Relaxed structures: Fdd2 Sr3P4(110) on Pmc21 AlInN2(100) [wurtzite (11-20)]

1 cell of Sr3P4(110) on 2 of AlInN2(100), with [001] along [010]; the film is strained by −1.3% and −4.4% in the plane and +1.9% along its normal. The learned potential PET-MAD placed the film on the substrate, for up to three pairs of terminations. DFT then relaxed up to 6 Å on each side of the interface, with the rest of the substrate held and the rest of the film rigid, and the same atoms of each slab alone.

The interface (24 Al, 24 In, 48 N, 32 P and 24 Sr atoms), relaxed in r2SCAN+rVV10:
152
Lattice="0 5.7621 0 -10.7364 0 0 0 0 56" pbc="T T F"
N -8.913 2.096 7.224
N -3.545 2.096 7.224
N -6.229 3.668 7.222
N -0.86 3.668 7.222
Al -10.662 2.176 7.537
Al -5.294 2.176 7.537
Al -7.977 3.588 7.538
Al -2.609 3.588 7.538
In -8.078 0.976 8.808
In -2.71 0.976 8.808
In -5.394 4.79 8.809
In -0.026 4.79 8.809
N -5.904 1.093 8.93
N -0.536 1.093 8.93
N -8.587 4.671 8.931
N -3.219 4.671 8.931
N -8.835 2.084 10.518
N -3.467 2.084 10.518
N -6.149 3.679 10.517
N -0.781 3.679 10.517
Al -10.721 1.969 10.566
Al -5.353 1.969 10.566
Al -8.036 3.794 10.566
Al -2.668 3.794 10.566
In -8.048 1.014 12.179
In -2.68 1.014 12.179
N -5.867 1.093 12.179
N -0.499 1.093 12.179
In -10.732 4.748 12.179
N -8.551 4.669 12.179
In -5.364 4.748 12.179
N -3.183 4.669 12.179
Al -10.725 1.957 13.823
Al -5.357 1.957 13.823
N -8.849 2.109 13.823
N -3.481 2.109 13.823
N -6.165 3.653 13.823
N -0.796 3.653 13.823
Al -8.041 3.805 13.823
Al -2.673 3.805 13.823
In -8.048 1.014 15.467
In -2.68 1.014 15.467
N -5.867 1.093 15.467
N -0.499 1.093 15.467
In -10.732 4.748 15.467
N -8.551 4.669 15.467
In -5.364 4.748 15.467
N -3.183 4.669 15.467
Al -10.725 1.957 17.111
Al -5.357 1.957 17.111
N -8.849 2.109 17.111
N -3.481 2.109 17.111
N -6.165 3.653 17.111
N -0.796 3.653 17.111
Al -8.041 3.805 17.111
Al -2.673 3.805 17.111
In -8.048 1.014 18.755
In -2.68 1.014 18.755
N -5.867 1.093 18.755
N -0.499 1.093 18.755
In -10.732 4.748 18.755
N -8.551 4.669 18.755
In -5.364 4.748 18.755
N -3.183 4.669 18.755
Al -10.725 1.957 20.399
Al -5.357 1.957 20.399
N -8.849 2.109 20.399
N -3.481 2.109 20.399
N -6.165 3.653 20.399
N -0.796 3.653 20.399
Al -8.041 3.805 20.399
Al -2.673 3.805 20.399
N -5.869 1.087 22.018
N -0.516 1.079 22.02
N -8.595 4.695 22.003
N -3.172 4.664 22.044
In -5.352 4.752 22.042
In -8.052 1.019 22.051
In -2.692 1.02 22.055
In -0.044 4.731 22.085
Al -8.066 3.834 23.59
Al -5.367 1.945 23.663
Al -0.006 1.89 23.683
N -8.877 2.138 23.672
N -3.486 2.109 23.743
N -6.199 3.643 23.652
Al -2.724 3.82 23.735
N -0.831 3.598 23.757
N -0.515 0.945 25.236
N -5.843 1.073 25.245
N -8.608 4.796 25.23
In -2.636 0.932 25.306
N -3.325 4.702 25.296
In -5.465 4.769 25.345
In -7.942 1.286 25.412
In -0.117 4.597 25.463
P -7.888 3.821 26.5
Sr -5.341 2.268 27.396
Sr -10.373 1.213 27.566
P -0.56 3.934 28.054
P -2.298 2.454 28.197
P -7.64 0.968 28.711
Sr -2.792 5.364 29.396
Sr -8.249 3.93 29.463
P -3.578 2.491 30.063
P -5.235 3.919 30.173
P -9.039 1.024 30.431
Sr -6.077 1.049 31.255
Sr -0.803 2.507 31.278
P -8.667 2.477 32.11
P -1.558 5.333 32.339
Sr -4.107 3.907 33.098
Sr -9.382 5.399 33.062
P -4.848 1.006 34.066
P -1.216 3.918 34.059
P -6.543 5.364 34.105
Sr -1.881 1.047 34.982
Sr -7.243 2.492 34.986
P -9.658 1.016 35.89
P -2.592 3.931 35.913
P -7.982 5.37 35.859
Sr -10.418 3.912 36.864
Sr -5.138 5.386 36.907
P -2.228 5.353 37.606
P -5.87 2.448 37.972
Sr -8.438 1.026 38.714
Sr -2.977 2.518 38.678
P -5.547 1.037 39.675
P -0.138 2.482 39.722
P -9.179 3.887 39.682
Sr -6.212 3.928 40.599
Sr -0.838 5.373 40.602
P -6.923 1.05 41.53
P -1.577 2.489 41.475
P -3.253 3.898 41.506
Sr -4.012 1.031 42.48
Sr -9.469 2.505 42.523
P -6.559 2.472 43.222
P -10.178 5.354 43.543
Sr -1.984 3.922 44.319
Sr -7.302 5.415 44.299
P -9.842 3.91 45.235
P -2.769 1.077 45.347
P -4.435 5.382 45.35
Sr -5.3 2.515 45.959
Sr -10.467 0.994 46.248
P -0.491 3.788 47.114
P -7.518 1.002 47.172
P -5.772 5.432 47.21
Sr -8.343 3.947 48.041
Sr -2.86 5.466 47.981
P -0.133 5.146 48.8

The strained slab of Fdd2 Sr3P4(110) alone (32 P and 24 Sr atoms), relaxed in r2SCAN+rVV10:
56
Lattice="0 5.7621 0 -10.7364 0 0 0 0 35.84" pbc="T T F"
P -7.936 2.3 6.906
Sr -10.461 1.067 7.64
Sr -5.219 2.587 7.706
P -2.304 2.533 8.494
P -0.559 3.873 8.501
P -7.588 0.925 8.576
Sr -8.34 3.878 9.466
Sr -2.754 5.389 9.741
P -3.634 2.492 10.346
P -5.286 3.963 10.336
P -8.959 1.037 10.454
Sr -6.102 1.053 11.38
Sr -0.764 2.54 11.398
P -8.647 2.489 12.181
P -1.527 5.353 12.509
Sr -4.082 3.916 13.226
Sr -9.356 5.408 13.191
P -4.822 1.015 14.194
P -1.19 3.926 14.188
P -6.517 5.372 14.234
Sr -1.855 1.055 15.111
Sr -7.218 2.5 15.114
P -9.633 1.025 16.018
P -2.566 3.939 16.042
P -7.957 5.378 15.987
Sr -10.392 3.92 16.992
Sr -5.113 5.395 17.035
P -2.202 5.362 17.734
P -5.844 2.456 18.101
Sr -8.412 1.035 18.842
Sr -2.951 2.527 18.807
P -5.521 1.045 19.804
P -0.112 2.491 19.85
P -9.153 3.896 19.811
Sr -6.186 3.936 20.727
Sr -0.812 5.381 20.73
P -1.551 2.497 21.603
P -3.227 3.906 21.634
P -6.897 1.058 21.658
Sr -3.987 1.039 22.608
Sr -9.444 2.514 22.651
P -6.533 2.481 23.35
P -10.153 5.362 23.671
Sr -1.959 3.93 24.448
Sr -7.276 5.423 24.427
P -9.816 3.919 25.363
P -2.744 1.085 25.475
P -4.409 5.391 25.479
Sr -5.274 2.524 26.087
Sr -10.441 1.002 26.376
P -0.465 3.797 27.242
P -7.492 1.01 27.3
P -5.747 5.44 27.338
Sr -2.834 5.474 28.109
Sr -8.317 3.955 28.169
P -0.107 5.155 28.929

The interface (24 Al, 24 In, 48 N, 32 P and 24 Sr atoms), relaxed in r2SCAN+rVV10:
152
Lattice="0 5.7621 0 -10.7364 0 0 0 0 56" pbc="T T F"
N -5.925 1.071 7.432
N -0.557 1.071 7.432
N -8.611 4.695 7.435
N -3.243 4.695 7.435
In -7.981 0.914 7.474
In -2.613 0.914 7.474
In -10.666 4.851 7.472
In -5.298 4.851 7.472
Al -5.379 1.951 8.993
Al -0.011 1.951 8.993
N -8.867 2.113 8.978
N -3.499 2.113 8.978
N -6.182 3.653 8.977
N -0.814 3.653 8.977
Al -8.063 3.813 8.994
Al -2.695 3.813 8.994
In -8.062 1.01 10.657
In -2.693 1.01 10.657
N -5.878 1.095 10.66
N -0.51 1.095 10.66
N -8.561 4.669 10.661
N -3.193 4.669 10.661
In -5.377 4.753 10.657
In -0.009 4.753 10.657
Al -10.725 1.957 12.293
Al -5.357 1.957 12.293
N -8.849 2.109 12.293
N -3.481 2.109 12.293
N -6.165 3.653 12.293
N -0.796 3.653 12.293
Al -8.041 3.805 12.293
Al -2.673 3.805 12.293
In -8.048 1.014 13.937
In -2.68 1.014 13.937
N -5.867 1.093 13.937
N -0.499 1.093 13.937
In -10.732 4.748 13.937
N -8.551 4.669 13.937
In -5.364 4.748 13.937
N -3.183 4.669 13.937
Al -10.725 1.957 15.581
Al -5.357 1.957 15.581
N -8.849 2.109 15.581
N -3.481 2.109 15.581
N -6.165 3.653 15.581
N -0.796 3.653 15.581
Al -8.041 3.805 15.581
Al -2.673 3.805 15.581
In -8.048 1.014 17.225
In -2.68 1.014 17.225
N -5.867 1.093 17.225
N -0.499 1.093 17.225
In -10.732 4.748 17.225
N -8.551 4.669 17.225
In -5.364 4.748 17.225
N -3.183 4.669 17.225
Al -10.725 1.957 18.869
Al -5.357 1.957 18.869
N -8.849 2.109 18.869
N -3.481 2.109 18.869
N -6.165 3.653 18.869
N -0.796 3.653 18.869
Al -8.041 3.805 18.869
Al -2.673 3.805 18.869
In -8.048 1.014 20.513
In -2.68 1.014 20.513
N -5.867 1.093 20.513
N -0.499 1.093 20.513
In -10.732 4.748 20.513
N -8.551 4.669 20.513
In -5.364 4.748 20.513
N -3.183 4.669 20.513
Al -5.348 1.975 22.107
N -6.157 3.661 22.137
Al -8.049 3.812 22.127
Al -10.72 1.947 22.153
N -8.838 2.105 22.17
N -3.46 2.083 22.228
N -0.784 3.653 22.172
Al -2.656 3.798 22.155
N -5.912 1.144 23.745
N -8.519 4.759 23.69
In -5.421 4.844 23.742
N -0.523 1.012 23.764
N -3.243 4.682 23.794
In -10.684 4.684 23.884
In -2.673 0.997 23.96
In -8.126 1.097 23.96
Al -5.275 2.256 25.053
Al -0.021 1.936 25.322
Al -2.653 3.694 25.282
Al -7.985 3.876 25.3
N -8.987 2.342 25.447
N -0.884 3.565 25.413
N -6.135 3.753 25.417
N -3.583 2.123 25.664
P -8.189 5.574 26.945
Sr -5.312 5.348 27.205
Sr -10.444 3.887 27.581
P -0.646 0.92 27.694
P -2.348 5.276 27.895
Sr -3.083 2.422 28.519
P -7.611 4.022 28.48
Sr -8.288 1.21 29.359
P -3.621 5.382 29.782
P -5.27 1.094 29.954
P -8.957 4.084 30.262
Sr -0.864 5.479 31.033
Sr -6.017 4.025 31.069
P -8.674 5.504 31.945
P -1.537 2.548 32.111
Sr -4.09 1.151 32.894
Sr -9.365 2.643 32.858
P -1.199 1.161 33.855
P -6.526 2.607 33.901
P -4.831 4.012 33.862
Sr -1.864 4.052 34.778
Sr -7.226 5.497 34.781
P -2.575 1.174 35.709
P -7.965 2.613 35.655
P -9.641 4.022 35.686
Sr -10.401 1.155 36.66
Sr -5.121 2.63 36.702
P -2.211 2.597 37.401
P -5.853 5.453 37.768
Sr -8.421 4.032 38.51
Sr -2.959 5.524 38.474
P -9.162 1.131 39.478
P -5.53 4.042 39.471
P -0.12 5.488 39.517
Sr -6.195 1.171 40.394
Sr -0.821 2.616 40.397
P -3.236 1.141 41.302
P -6.906 4.055 41.325
P -1.56 5.494 41.271
Sr -3.995 4.036 42.276
Sr -9.452 5.511 42.319
P -6.542 5.478 43.017
P -10.161 2.597 43.338
Sr -1.967 1.165 44.115
Sr -7.285 2.658 44.095
P -9.825 1.154 45.031
P -4.418 2.625 45.146
P -2.752 4.082 45.143
Sr -5.283 5.521 45.755
Sr -10.45 3.999 46.044
P -0.474 1.032 46.91
P -5.755 2.675 47.005
P -7.5 4.007 46.968
Sr -8.326 1.19 47.837
Sr -2.843 2.709 47.777
P -0.116 2.389 48.596
